Relaxed structures from a DFT study of Au on C's site in C (Fd-3m)

They can include metastable forms and reference structures, such as a clean host or a free molecule. Learned potentials proposed many of the starting structures, and made any amorphous part.

A periodic cell (AuC255, charge -1, net moment 2 μB), relaxed in HSE06:
256
Lattice="-7.0907 7.0907 7.0907 7.0907 -7.0907 7.0907 7.0907 7.0907 -7.0907" pbc="T T T"
C 6.2 6.203 -6.2
C 7.083 5.323 -5.318
C 5.315 7.091 -5.315
C 6.201 4.432 -4.431
C 4.431 6.205 -4.43
C 3.546 3.545 -3.545
C 7.086 3.546 -3.547
C 5.316 5.318 -3.546
C 3.549 7.096 -3.544
C 2.663 2.66 -2.658
C 9.733 2.662 -2.655
C 4.432 4.43 -2.661
C 7.969 4.435 -2.662
C 2.669 6.215 -2.659
C 6.202 6.205 -2.662
C 4.433 7.978 -2.66
C 2.66 9.748 -2.66
C 3.546 1.773 -1.773
C 7.086 1.771 -1.772
C 5.318 3.536 -1.782
C 8.855 3.546 -1.772
C 1.787 3.553 -1.764
C 3.549 5.321 -1.774
C 7.089 5.313 -1.78
C 1.776 7.096 -1.772
C 5.319 7.09 -1.776
C 3.545 8.864 -1.774
C 10.577 1.757 -1.714
C 2.662 0.889 -0.885
C 6.201 0.886 -0.886
C 4.432 2.657 -0.888
C 7.969 2.656 -0.882
C 2.667 4.436 -0.882
C 6.202 4.414 -0.904
C 0.891 6.215 -0.88
C 4.434 6.199 -0.893
C 2.657 7.979 -0.89
C 9.7 0.888 -0.837
C 0.922 2.662 -0.847
C -0.003 0.003 0.002
C 3.544 0.005 -0.003
C 7.083 0 0.006
C 10.624 -0.007 0.02
C 1.791 1.777 0.02
C 5.316 1.772 0
C 8.836 1.769 0.027
C 3.549 3.544 0.003
C 7.088 3.538 -0.005
C 0.006 3.557 0.019
C 1.776 5.323 0.005
C 5.323 5.286 -0.032
C -0.001 7.097 0.005
C 3.548 7.092 -0.002
C 1.753 8.867 -0.019
C 6.206 6.148 0.83
C 2.653 -0.876 0.882
C 6.2 -0.883 0.886
C 9.743 -0.891 0.897
C 0.887 0.89 0.89
C 4.431 0.888 0.887
C 7.961 0.887 0.902
C 11.518 0.885 0.894
C -0.885 2.663 0.894
C 2.669 2.659 0.897
C 6.202 2.656 0.887
C 9.745 2.656 0.894
C 0.891 4.438 0.897
C 4.435 4.425 0.882
C 7.983 4.418 0.881
C -0.887 6.219 0.902
C 2.662 6.208 0.89
C 0.882 7.981 0.886
C 4.439 7.974 0.877
C 2.62 9.753 0.85
C 0.875 11.528 0.882
C 5.356 7.027 1.708
C 3.501 8.888 1.736
C 3.533 -1.754 1.766
C 7.087 -1.771 1.776
C 10.635 -1.776 1.778
C 1.767 0.007 1.773
C 5.315 0.003 1.773
C 8.858 0 1.78
C -0.001 1.775 1.776
C 3.55 1.774 1.778
C 7.083 1.771 1.78
C 10.635 1.771 1.777
C -1.772 3.546 1.777
C 1.776 3.546 1.778
C 5.318 3.542 1.772
C 8.868 3.538 1.775
C -0.001 5.323 1.78
C 3.548 5.316 1.774
C 7.103 5.294 1.76
C -1.771 7.098 1.78
C 1.77 7.093 1.776
C -0.003 8.865 1.773
C -1.775 10.631 1.778
C 1.753 10.647 1.766
C 9.753 -2.658 2.662
C 2.61 -2.611 2.661
C 6.199 -2.649 2.664
C 0.871 -0.872 2.66
C 4.428 -0.879 2.658
C 7.977 -0.883 2.663
C -0.89 0.889 2.661
C 2.658 0.889 2.659
C 6.201 0.888 2.662
C 9.749 0.886 2.662
C -2.656 2.655 2.662
C 0.885 2.659 2.661
C 4.433 2.658 2.661
C 7.976 2.656 2.661
C -0.887 4.432 2.662
C 2.657 4.428 2.662
C 6.208 4.424 2.655
C -2.657 6.205 2.661
C 0.882 6.203 2.663
C 4.439 6.196 2.657
C -0.888 7.98 2.662
C 2.647 7.981 2.664
C -2.659 9.747 2.661
C 0.879 9.753 2.658
C 3.488 -3.489 3.53
C 5.315 -1.765 3.548
C 8.882 -1.753 3.55
C 1.746 -1.746 3.542
C -0.008 0.007 3.544
C 3.544 0.004 3.544
C 7.09 0.003 3.548
C -1.773 1.772 3.546
C 1.772 1.774 3.545
C 5.318 1.773 3.545
C 8.863 1.772 3.547
C -3.537 3.536 3.545
C -0.006 3.541 3.547
C 3.545 3.544 3.546
C 7.091 3.542 3.545
C -1.773 5.318 3.547
C 1.753 5.299 3.55
C 5.319 5.313 3.544
C -3.543 7.09 3.545
C -0.003 7.091 3.548
Au 5.361 8.817 3.503
C -1.774 8.863 3.545
C 1.764 8.866 3.548
C 7.127 -3.502 3.57
C 3.5 7.055 3.571
C 4.428 -2.643 4.435
C 8.013 -2.621 4.435
C 2.655 -0.879 4.428
C 6.205 -0.879 4.435
C 0.886 0.888 4.429
C 4.435 0.889 4.428
C 7.976 0.888 4.432
C -0.888 2.657 4.431
C 2.66 2.658 4.43
C 6.202 2.658 4.43
C -2.657 4.43 4.431
C 0.875 4.421 4.431
C 4.43 4.428 4.433
C 7.981 4.425 4.429
C -4.426 6.2 4.429
C -0.889 6.205 4.432
C 2.62 6.168 4.436
C 6.206 6.196 4.424
C -2.659 7.978 4.43
C 0.879 7.975 4.436
C -0.89 9.746 4.428
C 6.372 -4.223 4.642
C 4.219 7.809 4.644
C 3.544 -1.766 5.319
C 7.097 -1.754 5.33
C 1.777 0.001 5.31
C 5.319 0.004 5.319
C 0 1.772 5.315
C 3.554 1.772 5.309
C 7.085 1.774 5.313
C -1.774 3.545 5.317
C 1.769 3.541 5.317
C 5.317 3.544 5.318
C 8.86 3.544 5.314
C -3.544 5.321 5.314
C -0.006 5.314 5.319
C 3.537 5.303 5.327
C 7.089 5.316 5.315
C -5.316 7.092 5.315
C -1.775 7.096 5.314
C 1.753 7.084 5.33
C 7.127 -5.293 5.362
C 5.333 -3.489 5.376
C 5.292 7.055 5.363
C 6.199 -6.2 6.216
C 4.427 -4.428 6.221
C 2.659 -2.66 6.204
C 0.892 -0.892 6.191
C 4.435 -0.879 6.208
C -0.883 0.882 6.197
C 2.677 0.888 6.186
C 6.204 0.889 6.205
C -2.661 2.66 6.2
C 0.891 2.656 6.198
C 4.433 2.658 6.203
C 7.966 2.659 6.194
C -4.437 4.436 6.196
C -0.889 4.433 6.201
C 2.654 4.423 6.209
C 6.201 4.428 6.206
C -2.659 6.215 6.194
C 0.875 6.2 6.211
C 4.427 6.168 6.244
C 6.202 -2.611 6.253
C 5.315 -5.315 7.1
C 3.544 -3.545 7.098
C 1.777 -1.777 7.086
C 5.321 -1.746 7.117
C 0.012 -0.013 7.066
C 3.553 0.001 7.086
C -1.771 1.771 7.085
C 1.805 1.768 7.058
C 5.318 1.774 7.091
C -0.002 3.542 7.088
C 3.546 3.541 7.094
C 7.085 3.546 7.087
C -3.554 3.553 7.076
C -5.323 5.323 7.087
C -1.777 5.337 7.072
C 1.767 5.314 7.096
C 5.313 5.299 7.111
C 0.943 0.884 7.92
C -2.663 4.47 7.941
C 4.435 -2.655 7.985
C 2.672 -0.892 7.971
C 4.434 0.888 7.978
C -0.884 2.652 7.968
C 2.665 2.656 7.972
C 6.202 2.659 7.978
C 0.883 4.428 7.98
C 4.432 4.421 7.988
C 0.065 1.734 8.798
C -1.798 3.589 8.827
C 3.553 -1.778 8.865
C 1.797 -0.013 8.851
C 3.548 1.772 8.863
C 1.775 3.542 8.865
C -0.637 0.64 9.5
C -2.869 2.868 9.582
C 0.942 -0.942 9.748
C 2.666 0.882 9.746
C 0.895 2.652 9.747
C 2.677 -2.677 9.752
C 1.804 -1.805 10.631
C 0.064 -0.064 10.597
C 1.778 1.771 10.634
C 0.895 0.884 11.515
C 0.883 -0.883 13.292

A periodic cell (AuC255, charge -1, net moment 2 μB), relaxed in HSE06:
256
Lattice="-7.0907 7.0907 7.0907 7.0907 -7.0907 7.0907 7.0907 7.0907 -7.0907" pbc="T T T"
C 7.081 5.326 -5.318
C 5.315 7.092 -5.316
C 6.2 4.433 -4.431
C 4.431 6.205 -4.43
C 3.548 3.545 -3.544
C 7.085 3.548 -3.546
C 5.316 5.319 -3.545
C 3.55 7.096 -3.543
C 2.665 2.66 -2.657
C 9.732 2.667 -2.662
C 4.433 4.432 -2.659
C 7.966 4.439 -2.662
C 2.67 6.215 -2.659
C 6.201 6.207 -2.659
C 4.433 7.979 -2.658
C 2.661 9.746 -2.659
C 3.548 1.773 -1.773
C 7.087 1.772 -1.773
C 5.318 3.539 -1.779
C 8.855 3.547 -1.773
C 1.789 3.553 -1.764
C 3.55 5.322 -1.772
C 7.087 5.315 -1.777
C 1.776 7.096 -1.772
C 5.318 7.091 -1.772
C 3.546 8.864 -1.772
C 10.592 1.755 -1.733
C 2.665 0.889 -0.884
C 6.202 0.887 -0.887
C 4.433 2.658 -0.887
C 7.97 2.657 -0.884
C 2.668 4.436 -0.881
C 6.202 4.418 -0.899
C 0.891 6.214 -0.881
C 4.435 6.202 -0.888
C 2.657 7.98 -0.888
C 9.71 0.886 -0.849
C 0.925 2.659 -0.849
C 3.545 0.007 -0.004
C 7.085 0.001 0.004
C 10.627 -0.008 0.015
C 1.793 1.776 0.02
C 5.318 1.773 0
C 8.842 1.769 0.02
C 3.55 3.544 0.004
C 7.09 3.538 -0.004
C 0.008 3.553 0.015
C 1.777 5.322 0.005
C 5.323 5.292 -0.023
C -0.001 7.096 0.004
C 3.548 7.094 0.003
C 1.747 8.869 -0.023
C 6.21 6.155 0.844
C 2.61 9.755 0.844
C 2.651 -0.872 0.881
C 6.2 -0.881 0.884
C 9.745 -0.891 0.895
C 13.29 -0.887 0.89
C 0.886 0.891 0.89
C 4.432 0.889 0.887
C 7.966 0.887 0.898
C 11.52 0.884 0.89
C -0.885 2.661 0.89
C 2.67 2.659 0.898
C 6.203 2.656 0.887
C 9.749 2.654 0.89
C 0.891 4.436 0.895
C 4.435 4.426 0.884
C 7.984 4.417 0.881
C -0.887 6.215 0.898
C 2.662 6.208 0.891
C 0.88 7.981 0.884
C 4.436 7.982 0.887
C 0.872 11.53 0.881
C 5.355 7.032 1.732
C 3.486 8.901 1.732
C 7.088 -1.769 1.775
C 10.636 -1.776 1.778
C 3.528 -1.747 1.765
C 1.765 0.01 1.773
C 5.316 0.004 1.773
C 8.86 0 1.778
C -0.002 1.775 1.774
C 3.55 1.775 1.778
C 7.086 1.771 1.778
C 10.637 1.77 1.774
C -1.771 3.544 1.774
C 1.775 3.545 1.778
C 5.319 3.541 1.773
C 8.871 3.536 1.773
C -0.001 5.321 1.778
C 3.548 5.314 1.775
C 7.107 5.292 1.765
C -1.771 7.095 1.778
C 1.768 7.093 1.775
C -0.004 8.865 1.773
C -1.775 10.631 1.778
C 1.746 10.652 1.765
C 9.754 -2.657 2.662
C 2.594 -2.595 2.662
C 6.198 -2.646 2.661
C 0.864 -0.865 2.66
C 4.426 -0.877 2.657
C 7.979 -0.882 2.662
C -0.892 0.891 2.661
C 2.657 0.89 2.66
C 6.202 0.888 2.661
C 9.75 0.886 2.661
C -2.655 2.654 2.661
C 0.885 2.659 2.661
C 4.433 2.657 2.661
C 7.978 2.655 2.66
C -0.887 4.431 2.661
C 2.657 4.427 2.662
C 6.209 4.422 2.657
C -2.655 6.203 2.66
C 0.881 6.202 2.662
C 4.437 6.191 2.661
C -0.888 7.979 2.661
C 2.645 7.983 2.661
C -2.658 9.748 2.661
C 0.876 9.755 2.657
C 3.466 -3.467 3.521
C 5.314 -1.763 3.546
C 8.883 -1.753 3.549
C 1.735 -1.735 3.542
C -0.012 0.011 3.545
C 3.543 0.005 3.544
C 7.09 0.003 3.547
C -1.773 1.773 3.546
C 1.771 1.774 3.546
C 5.318 1.773 3.545
C 8.864 1.771 3.546
C -3.535 3.534 3.545
C -0.006 3.54 3.547
C 3.545 3.543 3.547
C 7.093 3.54 3.544
C -1.772 5.317 3.546
C 1.752 5.298 3.549
C 5.322 5.308 3.546
C -3.54 7.088 3.544
C -0.003 7.09 3.547
C -1.773 8.863 3.545
C 1.763 8.867 3.546
C 7.133 -3.503 3.567
C 3.502 7.048 3.567
C 4.423 -2.642 4.429
C 8.015 -2.621 4.434
C 2.651 -0.876 4.429
C 6.205 -0.88 4.434
C 0.883 0.89 4.431
C 4.433 0.889 4.429
C 7.977 0.888 4.431
C -0.889 2.657 4.432
C 2.659 2.658 4.431
C 6.202 2.656 4.429
C -2.656 4.429 4.431
C 0.875 4.42 4.432
C 4.43 4.425 4.434
C 7.984 4.421 4.429
C -4.422 6.197 4.429
C -0.888 6.204 4.431
C 2.62 6.166 4.434
C 6.212 6.187 4.429
C -2.657 7.979 4.429
C 0.879 7.976 4.434
C -0.889 9.748 4.429
C 6.388 -4.248 4.624
C 4.247 7.793 4.624
C 3.544 -1.765 5.318
C 7.098 -1.756 5.326
C 1.775 0.003 5.314
C 5.318 0.003 5.318
C -0.001 1.772 5.318
C 3.551 1.772 5.312
C 7.084 1.773 5.312
C -1.774 3.545 5.318
C 1.768 3.54 5.319
C 5.317 3.542 5.318
C 8.86 3.542 5.314
C -3.543 5.32 5.314
C -0.005 5.314 5.319
C 3.537 5.301 5.326
C 7.092 5.31 5.318
C -5.311 7.089 5.318
C -1.774 7.097 5.312
C 1.755 7.083 5.326
C 7.134 -5.3 5.358
C 5.336 -3.502 5.358
C 5.299 7.047 5.358
C 6.202 -6.203 6.211
C 4.433 -4.433 6.211
C 2.66 -2.66 6.202
C 6.204 -2.62 6.242
C 0.891 -0.891 6.195
C 4.434 -0.88 6.207
C -0.884 0.884 6.203
C 2.672 0.888 6.192
C 6.203 0.888 6.204
C -2.662 2.661 6.203
C 0.888 2.656 6.203
C 4.432 2.657 6.204
C 7.963 2.657 6.192
C -4.437 4.436 6.195
C -0.89 4.434 6.203
C 2.654 4.422 6.21
C 6.202 4.425 6.207
C -2.658 6.218 6.192
C 0.877 6.2 6.21
C 4.431 6.165 6.242
C 7.088 -7.089 7.092
C 5.318 -5.318 7.095
C 3.547 -3.547 7.092
C 1.777 -1.778 7.087
C 5.321 -1.752 7.11
C 0.011 -0.011 7.074
C 3.552 0 7.087
C -1.773 1.773 7.092
C 1.798 1.767 7.068
C 5.318 1.773 7.091
C -0.004 3.542 7.094
C 3.546 3.54 7.094
C 7.083 3.545 7.087
C -3.557 3.556 7.074
C -5.324 5.323 7.087
C -1.778 5.343 7.068
C 1.768 5.313 7.096
C 5.314 5.298 7.11
C 0.935 0.881 7.935
C -2.665 4.48 7.935
C 4.436 -2.659 7.98
C 2.673 -0.894 7.972
C 4.434 0.887 7.978
C -0.892 2.654 7.978
C 2.664 2.655 7.975
C 6.201 2.658 7.978
C 0.882 4.428 7.982
C 4.432 4.421 7.988
C 0.058 1.735 8.823
C -1.811 3.604 8.823
C 3.555 -1.78 8.863
C 1.798 -0.017 8.856
C 3.549 1.771 8.864
C 1.776 3.542 8.866
C -0.634 0.634 9.563
C -2.912 2.911 9.563
C 2.668 0.881 9.747
C 2.68 -2.681 9.751
C 0.95 -0.951 9.753
C 0.899 2.653 9.752
Au -1.773 1.772 10.545
C 1.81 -1.81 10.633
C 0.078 -0.079 10.612
C 1.782 1.769 10.637
C 0.903 0.878 11.52
C 0.885 -0.885 13.292

A periodic cell (AuC255, charge +1, net moment 2 μB), relaxed in DD-r2SCAN (17.3% exact exchange):
256
Lattice="-7.0916 7.0916 7.0916 7.0916 -7.0916 7.0916 7.0916 7.0916 -7.0916" pbc="T T T"
C 6.201 6.202 -6.198
C 7.085 5.322 -5.317
C 5.317 7.09 -5.314
C 6.202 4.432 -4.431
C 4.433 6.205 -4.429
C 3.55 3.547 -3.543
C 7.087 3.546 -3.546
C 5.319 5.319 -3.545
C 3.551 7.098 -3.544
C 2.67 2.664 -2.654
C 4.435 4.433 -2.658
C 7.973 4.433 -2.662
C 2.673 6.219 -2.659
C 6.204 6.205 -2.661
C 4.434 7.981 -2.661
C 3.55 1.775 -1.771
C 7.087 1.772 -1.772
C 5.32 3.543 -1.775
C 8.861 3.544 -1.774
C 1.797 3.558 -1.76
C 3.553 5.324 -1.772
C 7.091 5.316 -1.776
C 1.776 7.098 -1.774
C 5.319 7.092 -1.776
C 3.543 8.867 -1.778
C 10.592 1.748 -1.728
C 2.666 0.891 -0.883
C 6.202 0.888 -0.887
C 4.435 2.66 -0.885
C 7.973 2.656 -0.885
C 2.673 4.44 -0.879
C 6.206 4.425 -0.893
C 0.892 6.217 -0.88
C 4.435 6.205 -0.89
C 2.655 7.983 -0.893
C 9.71 0.873 -0.846
C 0.937 2.666 -0.837
C 0 -0.001 0.007
C 3.546 0.007 -0.004
C 7.085 0.001 0.003
C 10.627 -0.014 0.022
C 1.797 1.776 0.025
C 5.319 1.774 0.001
C 8.845 1.769 0.018
C 3.553 3.546 0.006
C 7.091 3.542 -0.002
C 0.013 3.555 0.022
C 1.777 5.323 0.005
C 5.319 5.306 -0.013
C -0.002 7.097 0.003
C 3.544 7.092 -0.006
C 1.747 8.868 -0.025
C 2.609 9.758 0.835
C 2.652 -0.874 0.88
C 6.201 -0.88 0.883
C 9.744 -0.894 0.899
C 0.889 0.89 0.894
C 4.433 0.889 0.887
C 7.967 0.886 0.897
C 11.52 0.882 0.895
C -0.883 2.662 0.895
C 2.673 2.66 0.901
C 6.204 2.658 0.887
C 9.749 2.656 0.89
C 0.892 4.438 0.899
C 4.435 4.428 0.887
C 7.982 4.423 0.882
C -0.887 6.215 0.897
C 2.66 6.208 0.889
C 6.212 6.174 0.856
C 0.879 7.981 0.883
C 4.427 7.984 0.868
C 0.873 11.53 0.88
C 5.323 7.059 1.741
C 3.488 8.884 1.71
C 3.536 -1.751 1.76
C 7.091 -1.767 1.772
C 10.638 -1.777 1.78
C 1.769 0.005 1.774
C 5.317 0.004 1.772
C 8.861 0.001 1.779
C 0 1.773 1.778
C 3.551 1.774 1.78
C 7.086 1.772 1.778
C 10.636 1.772 1.776
C -1.773 3.546 1.776
C 1.776 3.544 1.78
C 5.319 3.542 1.774
C 8.866 3.542 1.773
C -0.002 5.322 1.779
C 3.544 5.313 1.774
C 7.097 5.304 1.767
C -1.773 7.096 1.778
C 1.766 7.091 1.772
C -0.005 8.865 1.772
C -1.775 10.631 1.78
C 1.75 10.646 1.76
C 2.619 -2.62 2.646
C 9.757 -2.656 2.664
C 6.204 -2.642 2.66
C 0.875 -0.877 2.659
C 4.429 -0.878 2.656
C 7.981 -0.88 2.663
C -0.889 0.888 2.662
C 2.659 0.888 2.661
C 6.202 0.888 2.661
C 9.75 0.888 2.662
C -2.66 2.658 2.661
C 0.885 2.658 2.663
C 4.434 2.657 2.663
C 7.977 2.657 2.66
C -0.889 4.432 2.662
C 2.655 4.425 2.664
C 6.206 4.424 2.658
C -2.659 6.205 2.66
C 0.879 6.202 2.663
C 4.427 6.186 2.666
C -0.889 7.98 2.661
C 2.641 7.978 2.66
C -2.658 9.749 2.663
C 0.877 9.753 2.656
C 3.5 -3.502 3.521
C 1.754 -1.755 3.543
C 5.32 -1.762 3.544
C 8.889 -1.748 3.549
C -0.005 0.004 3.546
C 3.544 0.003 3.545
C 7.092 0.004 3.547
C -1.774 1.773 3.546
C 1.772 1.772 3.547
C 5.317 1.773 3.547
C 8.863 1.774 3.545
C -3.544 3.543 3.544
C -0.008 3.539 3.547
C 3.543 3.54 3.548
C 7.09 3.542 3.545
C -1.775 5.319 3.545
C 1.747 5.293 3.549
C 5.316 5.306 3.548
C -3.544 7.092 3.545
C -0.005 7.09 3.547
C -1.774 8.865 3.547
C 1.761 8.862 3.544
C 7.154 -3.489 3.566
C 3.488 7.028 3.566
C 4.438 -2.646 4.426
C 8.028 -2.61 4.44
C 2.657 -0.883 4.429
C 6.208 -0.878 4.435
C 0.885 0.886 4.431
C 4.432 0.887 4.432
C 7.977 0.889 4.431
C -0.891 2.657 4.43
C 2.657 2.655 4.433
C 6.201 2.657 4.43
C 9.749 2.66 4.429
C -2.661 4.433 4.429
C 0.871 4.418 4.433
C 4.427 4.421 4.437
C 7.977 4.428 4.429
C -4.429 6.205 4.429
C -0.891 6.205 4.431
C 2.609 6.154 4.44
C 6.198 6.186 4.436
C -2.658 7.981 4.43
C 0.877 7.974 4.435
C -0.888 9.75 4.432
C 2.645 9.744 4.426
C 6.45 -4.228 4.637
C 4.226 7.732 4.638
C 3.546 -1.771 5.317
C 7.104 -1.751 5.328
C 1.774 0 5.315
C 5.318 0.003 5.319
C -0.001 1.771 5.316
C 3.547 1.771 5.317
C 7.084 1.774 5.312
C -1.776 3.547 5.314
C 1.767 3.538 5.32
C 5.315 3.54 5.32
C 8.858 3.546 5.311
C -3.547 5.324 5.311
C -0.008 5.314 5.318
C 3.532 5.293 5.331
C 7.09 5.313 5.32
C -5.314 7.092 5.32
C -1.775 7.098 5.312
C 1.75 7.078 5.328
C 7.154 -5.299 5.376
C 5.343 -3.502 5.363
C 5.298 7.028 5.376
C 6.204 -6.205 6.223
C 4.438 -4.439 6.219
C 2.662 -2.663 6.202
C 6.218 -2.62 6.245
C 0.891 -0.892 6.197
C 4.435 -0.883 6.207
C -0.886 0.885 6.198
C 2.665 0.885 6.198
C 6.203 0.888 6.205
C -2.665 2.664 6.194
C 0.885 2.656 6.201
C 4.43 2.655 6.207
C 7.963 2.66 6.191
C -4.441 4.44 6.191
C -0.892 4.436 6.198
C 2.651 4.418 6.213
C 6.199 4.425 6.209
C -2.661 6.219 6.191
C 0.873 6.198 6.212
C 4.424 6.154 6.255
C 5.32 -5.321 7.103
C 3.546 -3.548 7.094
C 1.776 -1.777 7.088
C 5.321 -1.755 7.11
C 0.006 -0.007 7.078
C 3.549 0 7.089
C -1.776 1.775 7.079
C 1.785 1.771 7.079
C 5.317 1.772 7.092
C -0.002 3.547 7.086
C 3.544 3.538 7.097
C 7.084 3.544 7.088
C -3.559 3.558 7.067
C -5.324 5.323 7.087
C -1.777 5.344 7.066
C 1.767 5.313 7.097
C 5.314 5.293 7.117
C 0.916 0.878 7.948
C -2.667 4.482 7.927
C 4.435 -2.658 7.982
C 2.667 -0.892 7.973
C 4.433 0.886 7.979
C -0.893 2.663 7.959
C 2.662 2.656 7.979
C 6.201 2.658 7.979
C 0.883 4.43 7.981
C 4.431 4.418 7.993
C 0.032 1.767 8.832
C -1.793 3.603 8.802
C 3.549 -1.776 8.865
C 1.786 -0.007 8.858
C 3.548 1.771 8.865
C 1.778 3.547 8.865
C -2.866 2.864 9.505
C -0.728 0.727 9.592
C 2.666 -2.667 9.75
C 0.916 -0.917 9.743
C 2.666 0.885 9.75
C 0.905 2.663 9.757
C 1.785 -1.786 10.636
C 0.032 -0.033 10.632
C 1.785 1.775 10.64
Au -1.816 1.815 10.68
C 0.905 0.892 11.528
C 0.883 -0.884 13.295
